Relaxed structures: amorphous Si50B45Zr5 oxide

A learned potential made each cell by melting and quenching, and DFT then relaxed it at 0 K.

A cell of the glass, with its volume free (B16O64Si18Zr2), relaxed in r2SCAN+rVV10:
100
Lattice="11.1301 0 0 0 11.1301 0 0 0 11.1301" pbc="T T T"
B 5.507 1.155 0.023
O 6.84 0.914 0.119
O 2.971 5.567 0.135
O 7.584 5.456 0.271
O 4.841 7.48 0.332
Si 5.39 9.007 0.257
Si 3.89 4.266 0.373
Si 3.268 7.091 0.544
O 10.795 7.454 0.526
O 5.226 4.754 1.148
B 11.117 1.157 1.229
O 4.845 1.494 1.189
Zr 8.061 1.94 1.264
O 3.163 3.196 1.359
Si 6.756 4.998 1.595
O 6.033 9.541 1.63
O 9.909 1.513 1.724
B 3.815 2.103 1.865
B 10.617 7.191 1.871
O 0.958 0.559 1.999
O 7.374 3.577 2.074
O 2.99 7.292 2.119
O 9.425 6.7 2.331
B 7.163 9.685 2.341
O 1.929 9.647 2.55
O 7.659 10.994 2.602
B 0.913 10.54 2.725
O 6.934 6.128 2.757
O 0.461 7.444 2.787
O 7.845 8.665 2.914
Si 1.927 8.092 3.017
O 3.484 1.647 3.088
Si 8.15 7.096 3.237
O 10.955 10.212 3.497
Si 7.654 0.165 4.236
O 7.488 1.765 4.31
O 2.413 8.078 4.556
Si 3.253 1.611 4.66
O 6.38 10.434 4.747
O 8.424 6.965 4.844
O 1.981 0.638 4.946
Si 10.365 10.027 4.985
O 8.932 10.765 5.025
O 4.565 1.017 5.358
B 7.505 2.656 5.401
O 3.008 3.044 5.365
O 10.184 8.48 5.384
O 6.461 3.546 5.506
O 1.621 6.097 5.527
B 2.364 7.25 5.636
B 0.925 0.757 5.815
B 9.295 7.504 5.762
Si 5.388 10.917 5.943
O 0.191 10.752 6.057
O 11.069 4.547 6.169
O 8.488 2.581 6.322
O 0.584 1.93 6.374
B 0.668 5.688 6.404
O 4.387 9.747 6.369
O 3.034 7.54 6.783
Si 3.254 3.432 6.923
Si 6.05 4.175 6.97
O 4.455 4.512 6.978
O 6.351 0.323 7.129
O 9.331 7.076 7.075
Si 0.351 3.314 7.17
O 6.798 5.608 7.214
O 0.429 6.46 7.526
Si 3.883 8.71 7.49
O 1.854 3.855 7.629
O 3.76 2.146 7.798
O 7.451 9.495 7.886
B 7.38 10.883 7.863
B 10.38 6.943 7.989
O 6.535 3.159 8.126
O 5.171 8.095 8.248
Zr 8.453 2.522 8.331
O 10.417 3.069 8.33
B 7.535 5.891 8.312
O 8.271 0.543 8.488
O 2.98 9.484 8.593
Si 6.654 8.44 8.805
O 8.347 4.908 8.893
O 7.447 7.059 8.988
O 10.276 7.287 9.316
Si 3.779 2.117 9.407
O 4.918 1.099 9.923
O 2.313 1.657 9.891
O 4.137 3.569 10.065
Si 2.738 9.533 10.194
O 6.541 9.108 10.275
B 1.415 0.832 10.474
Si 8.696 4.711 10.496
O 1.576 10.601 10.501
B 10.42 6.722 10.556
O 8.589 3.089 10.666
O 2.349 8.054 10.743
O 10.136 5.38 10.762
O 0.295 1.384 11.048
O 4.103 9.922 11.011

A cell of the glass, with its volume free (B16O64Si18Zr2), relaxed in r2SCAN+rVV10:
100
Lattice="11.5492 0 0 0 11.5492 0 0 0 11.5492" pbc="T T T"
B 7.563 0.398 0.366
O 6.62 1.387 0.43
O 3.871 4.777 0.531
B 6.78 2.697 0.818
O 0.544 2.856 1.145
O 10.606 5.021 1.124
O 3.065 7.527 1.105
O 10.456 10.808 1.088
O 4.122 11.353 1.307
Si 1.877 1.974 1.423
O 8.302 0.283 1.531
O 1.522 9.294 1.471
Si 0.195 4.231 1.938
Si 3.12 4.553 1.936
B 2.209 8.203 1.937
B 9.516 11.351 1.874
O 6.301 3.264 1.969
O 1.579 5.079 1.985
O 3.028 2.912 2.072
O 1.503 0.751 2.38
Zr 0.448 10.648 2.397
B 4.501 11.062 2.556
O 5.772 11.301 2.996
O 3.903 5.223 3.16
O 2.049 7.746 3.224
O 9.94 11.473 3.237
B 6.06 3.098 3.308
O 11.217 3.796 3.389
O 3.611 10.419 3.41
B 6.484 0.606 3.75
O 6.11 1.911 3.946
O 5.819 4.202 4.103
B 4.893 5.207 4.095
O 0.45 9.68 4.106
O 7.608 0.167 4.383
O 9.068 4.815 4.395
O 9.439 2.136 4.52
Si 1.528 8.555 4.539
Si 9.151 0.548 4.567
Si 10.145 3.6 4.567
B 3.808 9.959 4.69
O 4.943 6.191 5.04
O 2.819 9.223 5.268
B 8.379 5.388 5.425
O 8.022 6.735 5.402
O 4.926 10.228 5.415
O 0.858 7.595 5.642
O 10.951 3.761 5.944
O 9.651 11.378 5.922
B 8.835 7.624 6.052
O 8.539 8.958 6.234
O 8.096 4.58 6.498
O 10.013 7.1 6.526
Si 4.945 6.662 6.589
B 5.208 9.589 6.608
O 5.084 8.244 6.735
Si 11.405 7.868 6.878
Si 9.52 10.098 6.921
O 10.994 9.426 7.096
O 5.909 3.368 7.225
B 4.725 2.698 7.313
B 10.771 3.765 7.287
O 3.59 6.075 7.28
O 4.743 1.333 7.351
O 3.523 3.379 7.366
O 6.153 6.019 7.458
Si 6.889 4.591 7.581
O 5.617 10.346 7.658
O 10.526 2.605 7.955
O 10.878 4.932 7.98
Si 3.287 4.77 8.19
O 0.529 7.25 8.206
Si 5.563 0.29 8.288
O 8.953 10.525 8.382
O 7.094 0.788 8.524
O 1.787 4.923 8.754
Si 0.413 5.766 8.825
O 7.485 4.411 9.059
Si 8.306 0.106 9.357
Si 10.529 2.3 9.549
O 4.285 4.596 9.466
O 4.829 0.203 9.716
O 9.423 1.176 9.792
O 1.769 11.334 9.939
O 0.446 1.804 9.969
O 11.43 5.9 10.349
B 1.411 0.984 10.391
O 10.191 3.577 10.462
O 3.843 6.905 10.517
Si 7.451 4.84 10.617
Si 4.529 5.484 10.797
O 7.756 11.142 10.818
O 8.783 5.709 10.93
O 6.123 5.68 10.985
O 3.571 9.154 10.953
Zr 3.518 11.077 10.979
Si 10.26 5.062 11.094
B 3.467 7.891 11.382
O 2.287 1.409 11.475
O 7.462 3.491 11.5

A cell of the glass, with its volume free (B16O64Si18Zr2), relaxed in r2SCAN+rVV10:
100
Lattice="11.3635 0 0 0 11.3635 0 0 0 11.3635" pbc="T T T"
O 9.619 7.477 0.196
O 5.381 10.868 0.292
O 10.156 10.689 0.472
Si 6.001 7.553 0.699
O 2.221 5.026 0.778
O 1.982 2.597 0.92
O 0.621 6.76 0.946
B 6.434 10.32 0.933
O 6.704 8.994 1.097
B 1.735 3.751 1.449
B 1.712 6.229 1.521
Si 10.468 7.021 1.478
O 7.309 11.215 1.527
B 10.579 11.014 1.691
O 5.482 6.823 1.998
O 0.362 0.188 2.071
O 9.968 5.637 2.129
O 1.047 4.179 2.543
O 2.35 6.673 2.594
O 10.563 8.213 2.596
O 9.649 10.633 2.77
Si 8.108 0.097 2.87
B 8.808 5.451 2.874
O 8.527 1.624 2.985
O 7.978 6.474 3.06
B 0.934 0.746 3.203
O 8.607 4.179 3.363
O 0.462 1.923 3.68
Si 10.162 9.26 3.731
O 1.908 0.019 3.816
Zr 6.154 6.903 3.917
Si 8.171 2.818 4.041
Si 0.96 3.441 3.983
Si 2.734 7.208 4.099
O 2.464 8.814 4.192
O 7.485 10.817 4.192
O 6.576 2.68 4.327
O 4.221 6.826 4.437
O 2.492 3.459 4.537
B 7.589 9.471 4.55
O 8.881 8.946 4.609
O 0.043 9.735 4.603
O 6.519 8.71 4.689
Si 1.646 10.074 4.754
O 11.291 4.257 4.904
O 1.714 6.488 5.163
O 4.439 2.33 5.264
B 3.092 2.501 5.323
B 5.668 2.908 5.325
O 6.659 5.544 5.261
O 9.015 2.496 5.38
O 2.273 1.741 6.092
O 1.965 10.491 6.28
O 5.996 3.634 6.446
B 6.667 4.845 6.394
B 2.005 6.036 6.426
Si 11.135 4.541 6.502
O 9.898 5.524 6.848
Si 9.499 2.264 6.897
Si 2.442 0.464 7.103
O 1.145 5.181 7.059
O 3.125 6.441 7.077
O 10.852 3.098 7.178
O 9.717 0.708 7.262
O 4.047 0.332 7.385
O 8.495 7.666 7.397
O 7.341 5.269 7.507
Si 8.693 6.089 7.771
O 8.353 9.976 7.802
O 6.158 1.204 7.89
O 8.338 2.827 7.868
B 4.799 1.297 7.951
B 8.314 8.697 8.27
O 1.662 0.767 8.454
O 4.839 5.022 8.505
Si 3.849 6.317 8.508
Si 9.114 11.215 8.508
O 4.206 2.378 8.623
O 4.577 7.739 8.736
Si 7.272 2.017 8.759
O 8.149 0.815 9.433
Si 4.982 3.641 9.358
O 8.989 6.041 9.382
O 10.262 10.665 9.492
O 8.14 8.497 9.621
O 6.48 3.1 9.68
O 2.793 6.078 9.745
O 1.706 3.628 9.837
O 4.276 9.824 9.802
B 4.559 8.5 9.881
Zr 1.897 1.632 10.268
Si 2.677 4.674 10.532
Si 8.473 7.141 10.472
O 0.116 0.942 10.746
O 4.15 3.977 10.716
B 10.672 11.249 10.657
O 3.392 0.416 10.794
B 4.328 10.815 10.771
O 4.752 7.884 11.088
O 7.121 6.696 11.232

A cell of the glass, with its volume free (B16O62Si18Zr), relaxed in r2SCAN+rVV10:
97
Lattice="10.8355 0 0 0 10.8355 0 0 0 10.8355" pbc="T T T"
Si 7.217 4.33 0.032
O 10.335 10.173 0.085
O 5.777 5.092 0.155
O 2.553 8.655 0.273
O 5.239 8.86 0.325
O 3.515 0.664 0.524
O 9.673 6.991 0.758
Si 8.888 10.391 0.797
O 4.139 6.666 0.957
Si 0.401 3.281 1.126
B 4.884 5.544 1.112
Si 3.923 8.254 1.066
O 8.113 9 1.072
O 10.225 2.042 1.304
O 1.896 2.663 1.338
O 7.644 3.77 1.492
Si 2.982 1.523 1.774
Si 8.73 7.729 1.853
O 0.05 4.395 2.238
O 9.088 0.048 2.331
O 4.651 4.866 2.267
O 4.213 2.275 2.494
O 7.509 6.833 2.453
O 3.737 8.846 2.557
Si 9.653 1.486 2.711
B 7.501 3.199 2.727
O 2.458 0.382 2.796
O 9.668 8.128 3.104
Si 4.819 3.586 3.196
O 8.494 2.447 3.271
O 6.382 3.318 3.494
B 7.632 6.083 3.618
Si 3.127 9.955 3.577
Si 10.339 4.966 3.658
O 8.739 5.252 3.732
O 10.801 1.428 3.828
O 0.235 6.373 3.939
B 10.514 7.611 4.039
O 1.973 9.296 4.483
O 4.36 10.403 4.521
O 4.079 3.84 4.615
O 6.687 6.155 4.583
O 10.734 3.904 4.809
Si 0.382 2.387 5.069
O 10.753 8.376 5.14
O 1.984 2.315 5.153
B 0.85 9.35 5.252
B 4.933 0.349 5.47
Si 3.424 2.801 5.687
O 4.381 1.526 5.895
O 6.122 10.784 6.018
O 0.615 10.342 6.155
O 7.528 2.226 6.272
O 10.471 1.837 6.388
Zr 5.942 5.895 6.416
O 8.684 10.738 6.447
B 7.194 3.478 6.627
O 8.154 4.487 6.675
Si 10.211 0.299 6.836
Si 7.315 0.713 6.794
O 5.932 3.941 6.833
O 4.088 6.416 6.918
O 3.189 3.6 7.052
O 10.035 5.8 7.055
B 9.312 4.687 7.368
O 1.445 6.333 7.486
O 6.916 6.916 7.75
B 0.169 6.242 7.931
Si 2.966 6.337 8.073
O 10.282 0.083 8.428
O 7.056 0.844 8.386
B 3.168 3.699 8.401
O 9.683 3.88 8.406
O 0.85 2.727 8.592
B 7.165 7.83 8.724
O 3.157 4.945 8.957
O 6.232 8.796 8.977
O 3.087 7.601 9.076
B 1.83 1.992 9.226
O 3.085 2.534 9.182
B 10.741 3.503 9.176
O 10.645 6.475 9.24
O 1.246 9.126 9.195
O 8.372 7.821 9.383
O 4.589 10.406 9.517
Si 0.42 10.456 9.624
O 1.503 0.82 9.822
O 7.301 3.07 9.843
B 2.281 8.454 9.787
Si 7.015 1.476 9.862
B 5.363 9.318 9.869
Si 9.25 6.638 10.073
O 8.266 5.367 10.226
B 4.519 0.579 10.467
O 0.066 3.877 10.492
O 5.565 1.436 10.576
O 8.018 0.608 10.783

A cell of the glass, with its volume free (B16O62Si17Zr2), relaxed in r2SCAN+rVV10:
97
Lattice="10.8429 0 0 0 10.8429 0 0 0 10.8429" pbc="T T T"
Zr 3.565 7.419 0.025
O 10.19 7.422 0.012
Si 4.532 1.654 0.123
O 10.42 1.471 0.167
O 3.946 5.494 0.296
Si 9.087 2.3 0.574
O 4.121 3.133 0.609
O 1.7 7.531 0.57
B 0.495 6.933 0.708
O 4.649 8.873 0.813
O 7.961 1.274 1.099
B 3.873 4.392 1.097
O 4.897 0.708 1.374
O 0.202 5.873 1.495
O 6.969 9.985 1.482
Zr 9.018 6.082 1.596
B 7.956 0.049 1.721
Si 5.363 10.034 1.693
O 9.493 3.382 1.754
O 9.115 7.926 2.325
O 3.498 4.579 2.419
O 8.948 10.596 2.626
O 7.39 5.677 2.769
O 5.038 9.766 3.245
Si 10.015 3.367 3.305
Si 9.451 9.175 3.258
O 0.751 3.224 3.483
O 5.332 3.154 3.478
O 0.22 9.358 3.466
O 1.705 0.77 3.684
Si 4.019 4.015 3.836
O 9.503 4.829 3.83
O 7.085 1.706 3.942
B 6.514 2.933 4.064
O 9.416 2.137 4.156
Si 7.926 5.24 4.209
Si 1.35 10.142 4.311
Si 1.622 2.218 4.417
O 4.481 7.443 4.35
O 2.705 9.295 4.407
Si 4.305 9.058 4.468
B 8.282 1.51 4.587
O 3.019 2.986 4.585
O 8.679 8.93 4.667
O 7.173 3.929 4.783
O 4.358 5.153 4.936
B 4.632 6.446 5.263
O 7.979 6.397 5.315
O 8.3 0.778 5.727
Si 8.676 7.784 5.796
O 4.987 9.644 5.81
O 0.735 10.425 5.795
O 0.973 1.957 5.906
O 10.231 7.505 6.165
B 0.424 0.773 6.376
O 5.101 6.795 6.509
O 7.848 8.278 7.073
Si 8.834 1.303 7.172
O 8.878 2.941 7.151
O 1.74 8.186 7.206
Si 4.853 10.136 7.339
O 10.329 0.758 7.383
O 5.19 0.865 7.47
Si 0.266 7.621 7.507
O 2.475 5.398 7.593
B 5.319 6.212 7.731
O 6.597 3.055 7.783
B 7.857 3.606 7.769
O 3.317 9.838 7.772
B 3.504 4.559 7.972
B 2.774 8.593 7.999
O 4.757 5.031 8.101
B 1.212 5.145 8.086
O 0.295 6.133 8.17
O 7.766 0.828 8.309
O 3.213 3.264 8.335
Si 6.295 1.59 8.408
Si 6.985 8.223 8.428
O 5.881 9.399 8.356
O 8.095 4.749 8.491
O 10.399 8.627 8.548
B 1.897 2.936 8.575
O 0.913 3.898 8.564
O 6.144 6.84 8.624
O 1.526 1.681 8.905
O 3.29 7.793 8.971
O 8.005 8.384 9.679
B 2.034 0.817 9.822
B 8.286 4.513 9.83
O 5.773 1.689 9.924
Si 9.586 8.626 9.932
O 8.538 3.181 10.186
O 3.299 0.892 10.263
O 1.168 10.704 10.312
B 10.722 0.184 10.642
O 8.213 5.484 10.749
O 9.749 10.064 10.665

A cell of the glass, with its volume free (B16O64Si18Zr2), relaxed in r2SCAN+rVV10:
100
Lattice="10.9382 0 0 0 10.9382 0 0 0 10.9382" pbc="T T T"
Si 3.168 3.335 0.394
Si 9.594 4.622 0.435
O 4.256 4.527 0.531
Si 5.321 10.001 0.451
O 10.663 0.124 0.646
O 8.258 0.228 0.825
O 3.845 1.926 0.856
O 1.821 3.646 1.221
O 6.384 8.981 1.152
B 9.519 0.403 1.341
O 8.697 3.575 1.303
O 10.734 5.274 1.369
O 4.429 10.711 1.62
B 3.736 0.936 1.775
Si 1.008 4.62 2.221
O 6.374 4.043 2.588
O 9.621 0.763 2.656
Si 7.98 3.796 2.73
Si 6.799 9.015 2.731
O 2.001 5.76 2.763
O 2.953 1.073 2.906
O 5.79 1.71 3.179
O 8.28 8.559 3.24
O 3.748 3.302 3.253
O 6.705 10.53 3.269
O 5.637 8.105 3.358
Si 5.344 3.224 3.526
O 0.426 3.725 3.453
O 8.508 5.129 3.48
B 2.068 6.827 3.6
B 8.939 1.281 3.722
B 3.014 2.19 3.682
O 8.37 2.542 3.683
B 5.902 0.52 3.816
O 0.912 7.485 3.935
O 3.282 7.209 4.062
Si 4.737 7.602 4.567
B 10.819 3.663 4.703
Si 8.873 8.512 4.774
O 8.891 0.574 4.892
O 2.474 2.208 4.919
O 5.219 0.368 4.967
Si 8.836 5.429 5.039
B 0.654 8.35 4.978
O 10.404 9.038 4.966
O 5.545 3.659 5.071
O 5.542 6.341 5.163
O 10.274 4.752 5.34
O 8.983 6.982 5.271
O 10.814 2.478 5.382
O 4.637 8.791 5.673
O 7.773 9.119 5.815
Si 6.001 4.977 5.876
O 7.625 4.886 5.998
O 1.578 8.481 5.981
Si 4.584 10.36 6.094
B 8.626 0.833 6.225
O 3.074 10.904 6.252
Si 2.538 1.489 6.353
O 7.647 1.662 6.668
B 0.037 2.278 6.734
O 9.495 0.246 7.146
O 1.105 1.539 7.119
O 3.372 6.85 7.24
O 3.537 2.361 7.269
O 5.302 4.981 7.334
Si 2.154 7.929 7.382
O 5.516 10.439 7.419
Zr 6.903 9.045 7.579
O 10.171 2.92 7.674
Si 4.688 6.328 8.061
O 0.856 7.255 8.082
O 5.89 7.419 8.1
B 0.378 6.014 8.175
O 1.108 4.821 8.329
O 9.965 5.668 8.252
O 2.684 9.117 8.312
Zr 7.17 2.577 8.403
B 9.476 10.527 8.367
Si 10.553 4.153 8.641
O 8.428 9.681 8.665
Si 3.797 2.099 8.845
O 5.359 2.424 9.068
O 7.623 4.364 9.128
O 3.403 0.569 9.16
O 10.563 10.641 9.193
O 4.187 5.884 9.535
Si 2.938 10.039 9.603
O 8.017 1.407 9.711
O 2.866 3.064 9.762
O 10.284 3.766 10.176
B 7.45 5.234 10.166
O 4.191 9.35 10.413
B 0.264 10.619 10.4
O 6.248 0.066 10.512
O 1.577 10.18 10.476
B 4.902 5.307 10.551
B 7.531 0.553 10.661
O 6.236 5.553 10.684
O 8.566 5.738 10.823
